Relaxed crystal structures

Ga8B7N7Cl24 (P1), relaxed in r2SCAN:
{"group": "P1", "cell": {"a": 6.619, "b": 6.615, "c": 28.644, "alpha": 90.23, "beta": 87.6, "gamma": 120.06}, "sites": [["B", "1a", 0, 0, 0], ["B", "1a", 0.1432, 0.4289, -0.0006], ["B", "1a", 0.2858, 0.8568, -0.0004], ["B", "1a", 0.429, 0.2861, 0.0002], ["B", "1a", 0.5712, 0.7141, -0.0002], ["B", "1a", 0.7142, 0.1431, -0.0002], ["B", "1a", 0.8574, 0.5712, -0.0006], ["N", "1a", 0.238, 0.0475, 0.0004], ["N", "1a", 0.3809, 0.4761, 0], ["N", "1a", 0.5239, 0.9048, -0.0001], ["N", "1a", 0.6667, 0.3334, -0.0002], ["N", "1a", 0.8096, 0.7619, -0.0003], ["N", "1a", 0.9524, 0.1904, -0.0002], ["N", "1a", 0.0955, 0.6191, -0.0013], ["Ga", "1a", 0.1958, 0.0058, 0.1416], ["Ga", "1a", 0.7938, 0.0027, 0.2108], ["Ga", "1a", 0.5241, 0.6619, 0.3565], ["Ga", "1a", 0.1328, 0.6719, 0.4273], ["Ga", "1a", 0.8621, 0.3294, 0.5721], ["Ga", "1a", 0.4694, 0.336, 0.643], ["Ga", "1a", 0.1986, -0.0078, 0.7886], ["Ga", "1a", 0.7988, -0.0076, 0.8577], ["Cl", "1a", 0.4893, 0.3306, 0.1214], ["Cl", "1a", 0.1751, 0.6904, 0.1202], ["Cl", "1a", 0.8532, 0.0032, 0.1299], ["Cl", "1a", 0.4909, 0.6829, 0.2312], ["Cl", "1a", 0.8246, 0.3249, 0.23], ["Cl", "1a", 0.1304, -0.0052, 0.2224], ["Cl", "1a", 0.8275, 0.9832, 0.3369], ["Cl", "1a", 0.4934, 0.3408, 0.3366], ["Cl", "1a", 0.1882, 0.6722, 0.3462], ["Cl", "1a", 0.8285, 0.3514, 0.447], ["Cl", "1a", 0.1651, 0.9939, 0.4471], ["Cl", "1a", 0.468, 0.6604, 0.4376], ["Cl", "1a", 0.1659, 0.6503, 0.5525], ["Cl", "1a", 0.8307, 0.0077, 0.5523], ["Cl", "1a", 0.5259, 0.3392, 0.5618], ["Cl", "1a", 0.1666, 0.0142, 0.6625], ["Cl", "1a", 0.4996, 0.6568, 0.663], ["Cl", "1a", 0.8062, 0.3273, 0.6532], ["Cl", "1a", 0.502, 0.3122, 0.7683], ["Cl", "1a", 0.1675, 0.67, 0.7692], ["Cl", "1a", 0.8626, 0.0012, 0.777], ["Cl", "1a", 0.5044, 0.669, 0.8784], ["Cl", "1a", 0.8226, 0.3091, 0.8791], ["Cl", "1a", 0.1398, -0.008, 0.8694]]}

CsGaTeS (Cc), relaxed in r2SCAN:
{"group": "Cc", "cell": {"a": 8.393, "b": 12.57, "c": 6.337, "beta": 116.61}, "sites": [["Cs", "4a", -0.02, 0.3635, 0.24], ["Ga", "4a", -0.0145, -0.0032, 0.3066], ["S", "4a", 0.1513, 0.0868, 0.1593], ["Te", "4a", -0.205, -0.1238, -0.0619]]}

CsTlGa2S4 (C2/c), relaxed in r2SCAN:
{"group": "C2/c", "cell": {"a": 10.446, "b": 10.45, "c": 16.403, "beta": 99.4}, "sites": [["Cs", "8f", 0.0387, 0.1856, 0.4032], ["Tl", "8f", 0.2207, 0.435, 0.1354], ["Ga", "8f", 0.1004, 0.1936, 0.668], ["Ga", "8f", 0.1431, 0.4371, 0.8321], ["S", "4e", 0, 0.4327, 0.25], ["S", "4e", 0, 0.9372, 0.25], ["S", "8f", 0.0436, 0.3157, 0.9181], ["S", "8f", 0.2084, 0.0652, 0.5876], ["S", "8f", 0.2477, 0.185, 0.2499]]}
